Relaxed structures from a DFT study of Ti on Si's site at the antiphase boundary on (110) in SiC (F-43m)

They can include metastable forms and reference structures, such as a clean host or a free molecule. Learned potentials proposed many of the starting structures, and made any amorphous part.

A guest at one site (C176Si175Ti), relaxed in r2SCAN:
352
Lattice="6.1609 -8.7129 0 6.1609 8.7129 0 0 0 34.0665" pbc="T T T"
Si 4.62 -6.33 0.669
Si 7.701 -6.332 0.653
C 6.16 -5.24 0.674
Si 1.54 -1.974 0.664
Si 4.622 -1.974 0.659
Si 7.701 -1.973 0.667
Si 10.781 -1.974 0.659
C 3.087 -0.892 0.663
C 6.162 -0.884 0.673
C 9.241 -0.884 0.673
Si 4.621 2.383 0.669
Si 7.701 2.383 0.669
C 3.081 3.473 0.674
C 6.161 3.473 0.676
C 9.241 3.473 0.676
C 6.154 7.821 0.663
C 1.54 1.23 2.12
Si 6.153 -8.519 2.209
Si 3.079 -4.146 2.22
Si 6.151 -4.137 2.214
Si 9.251 -4.137 2.214
C 7.701 -3.06 2.204
C 4.614 -3.05 2.195
Si 3.089 0.194 2.209
Si 6.163 0.206 2.219
Si 9.24 0.206 2.219
C 4.623 1.295 2.204
C 7.701 1.295 2.204
C 10.78 1.295 2.204
Si 6.163 4.567 2.22
C 4.627 5.663 2.195
C 7.701 5.655 2.203
Si 4.601 -6.326 3.74
Si 1.54 -1.971 3.738
Si 4.62 -1.971 3.737
Si 7.701 -1.972 3.739
Si 10.783 -1.971 3.737
Si 4.641 2.387 3.74
Si 7.701 2.384 3.739
Ti 7.701 -6.324 3.754
C 6.066 -5.174 3.78
C 3.082 -0.886 3.773
C 6.161 -0.885 3.774
C 9.241 -0.885 3.774
C 3.176 3.539 3.78
C 6.175 3.473 3.775
C 9.228 3.473 3.775
C 6.16 7.827 3.773
Si 6.147 -8.524 5.341
Si 3.078 -4.141 5.328
Si 6.147 -4.127 5.337
Si 9.256 -4.127 5.337
C 7.701 -3.06 5.257
C 4.611 -3.047 5.263
Si 3.095 0.189 5.341
Si 6.163 0.209 5.329
Si 9.239 0.209 5.329
C 4.622 1.291 5.255
C 7.701 1.292 5.254
C 10.78 1.291 5.255
Si 6.163 4.571 5.328
C 4.631 5.666 5.263
C 7.701 5.654 5.255
C 1.54 1.214 5.355
Si 4.619 -6.339 6.779
Si 7.701 -6.327 6.8
Si 1.54 -1.985 6.784
Si 4.625 -1.984 6.791
Si 7.701 -1.98 6.782
Si 10.777 -1.984 6.791
Si 4.622 2.374 6.779
Si 7.701 2.375 6.778
C 6.157 -5.241 6.912
C 3.09 -0.903 6.926
C 6.162 -0.888 6.912
C 9.24 -0.888 6.912
C 3.084 3.472 6.912
C 6.161 3.469 6.909
C 9.241 3.469 6.909
C 6.152 7.81 6.926
C 6.162 -4.56 8.403
C 3.079 -0.197 8.399
C 6.161 -0.2 8.398
C 9.241 -0.2 8.398
C 3.08 4.153 8.403
C 6.16 4.155 8.397
C 9.242 4.155 8.397
C 6.162 8.515 8.399
Si 4.624 -3.467 8.531
Si 7.701 -3.464 8.529
Si 1.54 0.897 8.538
Si 4.621 0.894 8.528
Si 7.701 0.894 8.527
Si 10.781 0.894 8.528
Si 4.618 5.246 8.531
Si 7.701 5.247 8.528
Si 6.162 -5.658 9.982
Si 3.08 -1.299 9.98
Si 6.161 -1.3 9.978
Si 9.241 -1.3 9.978
Si 3.08 3.055 9.982
Si 6.161 3.056 9.978
Si 9.242 3.056 9.978
Si 6.162 7.414 9.98
C 4.62 -2.381 10.053
C 7.701 -2.382 10.053
C 1.54 1.973 10.063
C 4.621 1.974 10.053
C 7.701 1.975 10.052
C 10.782 1.974 10.053
C 4.621 6.332 10.053
C 7.701 6.331 10.052
C 6.161 -4.56 11.531
C 3.081 -0.204 11.533
C 6.161 -0.204 11.53
C 9.241 -0.204 11.53
C 3.081 4.153 11.531
C 6.161 4.153 11.529
C 9.241 4.153 11.529
C 6.161 8.509 11.533
Si 4.62 -3.473 11.566
Si 7.701 -3.473 11.566
Si 1.54 0.882 11.572
Si 4.621 0.883 11.566
Si 7.701 0.883 11.566
Si 10.782 0.883 11.566
Si 4.621 5.24 11.566
Si 7.701 5.24 11.566
Si 6.161 -5.653 13.083
C 4.621 -2.385 13.099
C 7.701 -2.384 13.099
Si 3.081 -1.297 13.084
Si 6.161 -1.297 13.082
Si 9.241 -1.297 13.082
C 1.54 1.972 13.102
C 4.621 1.972 13.099
C 7.701 1.972 13.098
C 10.782 1.972 13.099
Si 3.081 3.06 13.083
Si 6.161 3.06 13.082
Si 9.241 3.06 13.082
C 4.621 6.328 13.099
C 7.701 6.328 13.099
Si 6.161 7.416 13.084
C 6.161 -4.562 14.626
Si 4.621 -3.473 14.633
Si 7.701 -3.473 14.633
C 3.081 -0.206 14.626
C 6.161 -0.206 14.626
C 9.241 -0.206 14.626
Si 1.54 0.884 14.635
Si 4.621 0.884 14.633
Si 7.701 0.884 14.632
Si 10.782 0.884 14.633
C 3.081 4.151 14.626
C 6.161 4.151 14.625
C 9.242 4.151 14.625
Si 4.621 5.24 14.633
Si 7.701 5.24 14.633
C 6.161 8.507 14.626
Si 6.161 -5.652 16.17
C 4.621 -2.385 16.169
C 7.701 -2.384 16.169
Si 3.081 -1.296 16.17
Si 6.161 -1.296 16.169
Si 9.241 -1.296 16.169
C 1.54 1.972 16.17
C 4.621 1.972 16.169
C 7.701 1.972 16.169
C 10.782 1.972 16.169
Si 3.08 3.061 16.17
Si 6.161 3.06 16.169
Si 9.241 3.06 16.169
C 4.621 6.328 16.169
C 7.701 6.328 16.169
Si 6.161 7.417 16.17
C 6.161 -4.562 17.713
Si 4.621 -3.473 17.706
Si 7.701 -3.473 17.706
C 3.081 -0.206 17.713
C 6.161 -0.206 17.713
C 9.241 -0.206 17.713
Si 1.54 0.884 17.707
Si 4.621 0.884 17.706
Si 7.701 0.884 17.706
Si 10.782 0.884 17.706
C 3.081 4.151 17.713
C 6.161 4.151 17.713
C 9.241 4.151 17.713
Si 4.621 5.24 17.706
Si 7.701 5.24 17.706
C 6.161 8.507 17.713
C 4.621 -2.385 19.24
C 7.701 -2.385 19.239
C 1.54 1.972 19.24
C 4.621 1.972 19.239
C 7.701 1.972 19.239
C 10.782 1.972 19.239
C 4.621 6.328 19.24
C 7.701 6.328 19.239
Si 6.161 -5.654 19.256
Si 3.081 -1.297 19.256
Si 6.161 -1.297 19.256
Si 9.241 -1.297 19.256
Si 3.081 3.059 19.256
Si 6.161 3.059 19.256
Si 9.241 3.059 19.256
Si 6.161 7.416 19.256
C 6.161 -4.561 20.808
Si 4.621 -3.474 20.772
Si 7.701 -3.474 20.772
C 3.081 -0.204 20.808
C 6.161 -0.204 20.808
C 9.241 -0.204 20.808
Si 1.54 0.882 20.772
Si 4.621 0.882 20.772
Si 7.701 0.883 20.772
Si 10.782 0.882 20.772
C 3.081 4.152 20.808
C 6.161 4.152 20.808
C 9.241 4.152 20.808
Si 4.621 5.239 20.772
Si 7.701 5.239 20.772
C 6.161 8.509 20.808
C 4.621 -2.382 22.285
C 7.701 -2.382 22.285
C 1.54 1.974 22.285
C 4.621 1.974 22.285
C 7.701 1.974 22.285
C 10.782 1.974 22.285
C 4.621 6.33 22.285
C 7.701 6.33 22.285
Si 6.161 -5.657 22.359
Si 3.081 -1.301 22.359
Si 6.161 -1.301 22.359
Si 9.241 -1.301 22.359
Si 3.08 3.056 22.359
Si 6.161 3.056 22.359
Si 9.241 3.056 22.359
Si 6.161 7.412 22.359
Si 4.621 -3.464 23.809
Si 7.701 -3.464 23.809
Si 1.54 0.892 23.808
Si 4.621 0.892 23.809
Si 7.701 0.892 23.809
Si 10.782 0.892 23.809
Si 4.621 5.249 23.809
Si 7.701 5.249 23.809
C 6.161 -4.558 23.939
C 3.08 -0.201 23.939
C 6.161 -0.201 23.939
C 9.241 -0.201 23.939
C 3.081 4.155 23.939
C 6.161 4.155 23.939
C 9.241 4.155 23.939
C 6.161 8.512 23.939
C 6.161 -5.245 25.424
C 3.081 -0.889 25.424
C 6.161 -0.889 25.425
C 9.241 -0.889 25.425
C 3.08 3.468 25.424
C 6.161 3.467 25.425
C 9.241 3.467 25.425
C 6.161 7.824 25.424
Si 4.621 -6.339 25.555
Si 7.701 -6.339 25.554
Si 1.54 -1.983 25.555
Si 4.621 -1.982 25.555
Si 7.701 -1.982 25.555
Si 10.782 -1.982 25.555
Si 4.621 2.374 25.555
Si 7.701 2.374 25.555
Si 6.161 -8.502 27.004
Si 3.081 -4.146 27.005
Si 6.161 -4.145 27.004
Si 9.241 -4.145 27.004
Si 3.08 0.211 27.004
Si 6.161 0.211 27.005
Si 9.241 0.211 27.005
Si 6.161 4.567 27.005
C 4.621 -3.064 27.079
C 7.701 -3.064 27.079
C 1.54 1.292 27.077
C 4.621 1.292 27.079
C 7.701 1.292 27.079
C 10.782 1.292 27.079
C 4.621 5.649 27.078
C 7.701 5.649 27.079
Si 4.621 -6.329 28.592
Si 7.701 -6.329 28.589
C 6.161 -5.242 28.555
Si 1.54 -1.973 28.592
Si 4.621 -1.973 28.591
Si 7.701 -1.972 28.592
Si 10.782 -1.973 28.591
C 3.081 -0.886 28.555
C 6.161 -0.886 28.556
C 9.242 -0.886 28.556
Si 4.621 2.384 28.592
Si 7.701 2.384 28.593
C 3.08 3.471 28.555
C 6.161 3.471 28.556
C 9.242 3.471 28.556
C 6.161 7.827 28.555
Si 6.161 -8.506 30.106
Si 3.081 -4.149 30.109
Si 6.161 -4.149 30.107
Si 9.242 -4.149 30.107
C 4.621 -3.061 30.124
C 7.701 -3.061 30.125
Si 3.08 0.207 30.106
Si 6.161 0.207 30.109
Si 9.241 0.207 30.109
C 1.54 1.294 30.118
C 4.621 1.295 30.125
C 7.701 1.295 30.126
C 10.782 1.295 30.125
Si 6.161 4.564 30.109
C 4.621 5.651 30.124
C 7.701 5.651 30.125
Si 7.701 -6.33 31.649
C 6.161 -5.241 31.649
C 3.081 -0.885 31.65
C 3.08 3.472 31.649
C 6.161 7.828 31.65
Si 4.621 -6.33 31.659
Si 1.54 -1.974 31.658
Si 4.621 -1.974 31.658
Si 7.701 -1.973 31.66
Si 10.781 -1.974 31.658
C 6.161 -0.884 31.653
C 9.241 -0.884 31.653
Si 4.62 2.383 31.659
Si 7.701 2.383 31.66
C 6.161 3.472 31.652
C 9.242 3.472 31.652
Si 6.161 -8.506 33.192
Si 3.081 -4.151 33.196
Si 6.162 -4.152 33.194
Si 9.241 -4.152 33.194
C 4.623 -3.065 33.192
C 7.701 -3.062 33.197
Si 3.08 0.207 33.192
Si 6.161 0.207 33.197
Si 9.241 0.207 33.197
C 1.54 1.297 33.179
C 4.621 1.296 33.197
C 7.701 1.296 33.198
C 10.782 1.296 33.197
Si 6.16 4.562 33.196
C 4.619 5.648 33.192
C 7.701 5.65 33.195

A guest at one site (C176Si175Ti), relaxed in r2SCAN:
352
Lattice="6.1609 -8.7129 0 6.1609 8.7129 0 0 0 34.0665" pbc="T T T"
C 6.161 7.77 0.581
Si 4.611 -6.314 0.658
Si 7.711 -6.314 0.658
C 6.161 -5.236 0.673
Si 1.549 -1.986 0.656
Si 4.622 -1.974 0.668
Si 7.7 -1.974 0.668
Si 10.773 -1.986 0.656
C 3.082 -0.884 0.675
C 6.161 -0.884 0.676
C 9.239 -0.884 0.675
Si 4.622 2.387 0.669
Si 7.699 2.387 0.669
C 3.088 3.487 0.667
C 6.161 3.478 0.676
C 9.234 3.487 0.667
Ti 6.161 -8.514 2.231
Si 3.079 -4.147 2.222
Si 6.161 -4.148 2.222
Si 9.242 -4.147 2.222
C 4.621 -3.061 2.206
C 7.701 -3.061 2.206
Si 3.098 0.209 2.222
Si 6.161 0.207 2.222
Si 9.223 0.209 2.222
C 4.633 1.298 2.206
C 7.689 1.298 2.206
C 1.627 1.36 2.203
C 10.695 1.36 2.203
Si 6.161 4.567 2.223
C 4.621 5.655 2.207
C 7.701 5.655 2.207
Si 4.611 -6.315 3.75
Si 7.711 -6.314 3.75
Si 4.622 -1.974 3.742
Si 7.7 -1.974 3.742
Si 4.623 2.387 3.741
Si 7.699 2.387 3.741
C 6.161 -5.239 3.778
Si 1.549 -1.987 3.758
Si 10.773 -1.987 3.758
C 3.082 -0.886 3.778
C 6.161 -0.886 3.777
C 9.24 -0.886 3.778
C 3.087 3.483 3.786
C 6.161 3.475 3.778
C 9.234 3.483 3.786
C 6.161 7.761 3.887
Si 3.083 -4.148 5.341
Si 6.161 -4.144 5.332
Si 9.239 -4.148 5.341
C 4.621 -3.064 5.258
C 7.701 -3.064 5.258
Si 3.081 0.212 5.331
Si 6.161 0.211 5.329
Si 9.241 0.212 5.331
C 1.54 1.294 5.258
C 4.621 1.294 5.255
C 7.701 1.294 5.255
C 10.782 1.294 5.258
Si 6.161 4.565 5.336
C 4.613 5.638 5.272
C 7.709 5.638 5.272
Si 6.161 -8.505 5.359
Si 4.623 -6.342 6.786
Si 7.699 -6.342 6.786
Si 1.54 -1.981 6.788
Si 4.621 -1.982 6.782
Si 7.701 -1.982 6.782
Si 10.782 -1.981 6.788
Si 4.62 2.372 6.783
Si 7.702 2.372 6.782
C 6.161 -5.245 6.912
C 3.081 -0.888 6.912
C 6.161 -0.888 6.911
C 9.241 -0.888 6.912
C 3.078 3.463 6.918
C 6.161 3.465 6.914
C 9.244 3.463 6.918
C 6.161 7.829 6.937
C 6.161 -4.558 8.399
C 3.08 -0.201 8.399
C 6.161 -0.202 8.399
C 9.242 -0.201 8.399
C 3.08 4.154 8.401
C 6.161 4.154 8.399
C 9.242 4.154 8.401
C 6.161 8.51 8.417
Si 4.621 -3.464 8.529
Si 7.701 -3.464 8.529
Si 1.538 0.891 8.535
Si 4.62 0.891 8.529
Si 7.701 0.891 8.529
Si 10.783 0.891 8.535
Si 4.621 5.248 8.531
Si 7.701 5.248 8.531
Si 6.161 -5.657 9.98
Si 3.08 -1.302 9.98
Si 6.161 -1.301 9.979
Si 9.242 -1.302 9.98
Si 3.081 3.056 9.981
Si 6.161 3.055 9.979
Si 9.241 3.056 9.981
Si 6.161 7.41 9.988
C 4.621 -2.383 10.053
C 7.701 -2.383 10.053
C 1.541 1.975 10.056
C 4.621 1.974 10.053
C 7.701 1.974 10.053
C 10.781 1.975 10.056
C 4.62 6.329 10.056
C 7.701 6.329 10.056
C 6.161 -4.561 11.531
C 3.08 -0.205 11.531
C 6.161 -0.205 11.53
C 9.241 -0.205 11.531
C 3.08 4.152 11.532
C 6.161 4.151 11.531
C 9.241 4.152 11.532
C 6.161 8.508 11.536
Si 4.621 -3.474 11.567
Si 7.701 -3.474 11.567
Si 1.54 0.882 11.568
Si 4.621 0.882 11.566
Si 7.701 0.882 11.566
Si 10.782 0.882 11.568
Si 4.62 5.238 11.568
Si 7.701 5.238 11.568
Si 6.161 -5.654 13.083
C 4.621 -2.385 13.099
C 7.701 -2.385 13.099
Si 3.08 -1.298 13.083
Si 6.161 -1.298 13.082
Si 9.241 -1.298 13.083
C 1.54 1.971 13.1
C 4.621 1.971 13.099
C 7.701 1.971 13.099
C 10.782 1.971 13.1
Si 3.08 3.059 13.083
Si 6.161 3.058 13.083
Si 9.241 3.059 13.083
C 4.621 6.327 13.1
C 7.701 6.327 13.1
Si 6.161 7.415 13.085
C 6.161 -4.562 14.626
Si 4.621 -3.473 14.633
Si 7.701 -3.473 14.633
C 3.08 -0.206 14.626
C 6.161 -0.206 14.626
C 9.241 -0.206 14.626
Si 1.54 0.883 14.634
Si 4.621 0.883 14.633
Si 7.701 0.883 14.633
Si 10.782 0.883 14.634
C 6.161 4.15 14.626
C 3.08 4.15 14.626
C 9.241 4.15 14.626
Si 4.621 5.239 14.633
Si 7.701 5.239 14.633
C 6.161 8.507 14.628
Si 6.161 -5.653 16.169
C 4.621 -2.385 16.169
C 7.701 -2.385 16.169
Si 3.08 -1.296 16.169
Si 6.161 -1.296 16.169
Si 9.241 -1.296 16.169
C 1.54 1.972 16.17
C 4.621 1.971 16.169
C 7.701 1.971 16.169
C 10.782 1.972 16.17
Si 3.08 3.06 16.169
Si 6.161 3.06 16.169
Si 9.241 3.06 16.169
C 4.621 6.328 16.17
C 7.701 6.328 16.17
Si 6.161 7.416 16.17
C 6.161 -4.562 17.712
Si 4.621 -3.473 17.706
Si 7.701 -3.473 17.706
C 3.08 -0.206 17.712
C 6.161 -0.206 17.712
C 9.241 -0.206 17.712
Si 1.54 0.883 17.706
Si 4.621 0.883 17.706
Si 7.701 0.883 17.706
Si 10.782 0.883 17.706
C 3.08 4.15 17.713
C 6.161 4.15 17.713
C 9.241 4.15 17.713
Si 4.621 5.24 17.706
Si 7.701 5.24 17.706
C 6.161 8.507 17.713
C 4.621 -2.385 19.239
C 7.701 -2.385 19.239
C 1.54 1.972 19.239
C 4.621 1.971 19.239
C 7.701 1.971 19.239
C 10.782 1.972 19.239
C 4.621 6.328 19.239
C 7.701 6.328 19.239
Si 6.161 -5.654 19.256
Si 3.08 -1.297 19.256
Si 6.161 -1.297 19.256
Si 9.241 -1.297 19.256
Si 3.08 3.059 19.256
Si 6.161 3.059 19.256
Si 9.241 3.059 19.256
Si 6.161 7.416 19.256
C 6.161 -4.56 20.807
Si 4.621 -3.474 20.771
Si 7.701 -3.474 20.771
C 3.08 -0.204 20.807
C 6.161 -0.204 20.807
C 9.241 -0.204 20.807
Si 1.54 0.883 20.771
Si 4.621 0.883 20.771
Si 7.701 0.883 20.771
Si 10.782 0.883 20.771
C 3.08 4.152 20.807
C 6.161 4.152 20.807
C 9.241 4.152 20.807
Si 4.621 5.239 20.771
Si 7.701 5.239 20.771
C 6.161 8.509 20.807
C 4.621 -2.382 22.284
C 7.701 -2.382 22.284
C 1.54 1.974 22.284
C 4.621 1.974 22.284
C 7.701 1.974 22.284
C 10.782 1.974 22.284
C 4.621 6.331 22.284
C 7.701 6.331 22.284
Si 6.161 -5.657 22.358
Si 3.08 -1.301 22.358
Si 6.161 -1.301 22.359
Si 9.241 -1.301 22.358
Si 3.08 3.056 22.358
Si 6.161 3.056 22.358
Si 9.241 3.056 22.358
Si 6.161 7.412 22.358
Si 4.621 -3.464 23.808
Si 7.701 -3.464 23.808
Si 1.54 0.893 23.807
Si 4.621 0.893 23.808
Si 7.701 0.893 23.808
Si 10.782 0.893 23.807
Si 4.621 5.249 23.808
Si 7.701 5.249 23.808
C 6.161 -4.557 23.938
C 3.08 -0.201 23.938
C 6.161 -0.201 23.938
C 9.241 -0.201 23.938
C 3.08 4.156 23.938
C 6.161 4.156 23.938
C 9.241 4.156 23.938
C 6.161 8.512 23.936
C 6.161 -5.244 25.424
C 3.08 -0.888 25.424
C 6.161 -0.888 25.424
C 9.241 -0.888 25.424
C 3.08 3.468 25.423
C 6.161 3.468 25.424
C 9.241 3.468 25.423
C 6.161 7.825 25.421
Si 4.621 -6.338 25.553
Si 7.701 -6.338 25.553
Si 1.54 -1.982 25.553
Si 4.621 -1.982 25.554
Si 7.701 -1.982 25.554
Si 10.782 -1.982 25.553
Si 4.621 2.374 25.554
Si 7.701 2.374 25.554
Si 6.161 -8.501 26.999
Si 3.08 -4.145 27.002
Si 6.161 -4.144 27.003
Si 9.241 -4.145 27.002
Si 3.08 0.212 27.003
Si 6.161 0.212 27.004
Si 9.242 0.212 27.003
Si 6.161 4.568 27.003
C 4.621 -3.063 27.078
C 7.701 -3.063 27.078
C 1.54 1.293 27.076
C 4.621 1.293 27.078
C 7.701 1.293 27.078
C 10.782 1.293 27.076
C 4.621 5.649 27.076
C 7.701 5.649 27.076
C 6.161 7.827 28.547
Si 4.621 -6.327 28.589
Si 7.701 -6.327 28.589
C 6.161 -5.24 28.555
Si 1.54 -1.972 28.588
Si 4.621 -1.971 28.591
Si 7.701 -1.971 28.591
Si 10.782 -1.972 28.588
C 3.08 -0.885 28.555
C 6.161 -0.885 28.556
C 9.242 -0.885 28.555
Si 4.621 2.385 28.591
Si 7.701 2.385 28.591
C 3.08 3.472 28.554
C 6.161 3.471 28.555
C 9.241 3.472 28.554
Si 6.161 -8.504 30.095
Si 3.081 -4.149 30.105
Si 6.161 -4.148 30.107
Si 9.241 -4.149 30.105
C 4.621 -3.06 30.124
C 7.701 -3.06 30.124
Si 3.08 0.209 30.107
Si 6.161 0.208 30.108
Si 9.242 0.209 30.107
C 1.54 1.296 30.12
C 4.621 1.296 30.124
C 7.701 1.296 30.124
C 10.782 1.296 30.12
Si 6.161 4.564 30.106
C 4.621 5.652 30.121
C 7.701 5.652 30.121
C 3.079 3.471 31.647
C 9.243 3.471 31.647
C 6.161 7.832 31.63
Si 4.621 -6.329 31.654
Si 7.701 -6.329 31.654
C 6.161 -5.239 31.651
Si 1.54 -1.972 31.653
Si 4.621 -1.971 31.658
Si 7.701 -1.971 31.658
Si 10.782 -1.972 31.653
C 3.08 -0.882 31.652
C 6.161 -0.882 31.653
C 9.242 -0.882 31.652
Si 4.62 2.383 31.658
Si 7.702 2.383 31.658
C 6.161 3.472 31.65
Si 6.161 -8.506 33.173
Si 3.081 -4.149 33.187
Si 6.161 -4.147 33.194
Si 9.241 -4.149 33.187
C 4.621 -3.06 33.195
C 7.701 -3.06 33.195
Si 3.081 0.208 33.197
Si 6.161 0.207 33.198
Si 9.241 0.208 33.197
C 1.541 1.298 33.193
C 4.621 1.297 33.198
C 7.701 1.297 33.198
C 10.781 1.298 33.193
Si 6.161 4.563 33.193
C 4.615 5.645 33.184
C 7.707 5.645 33.184
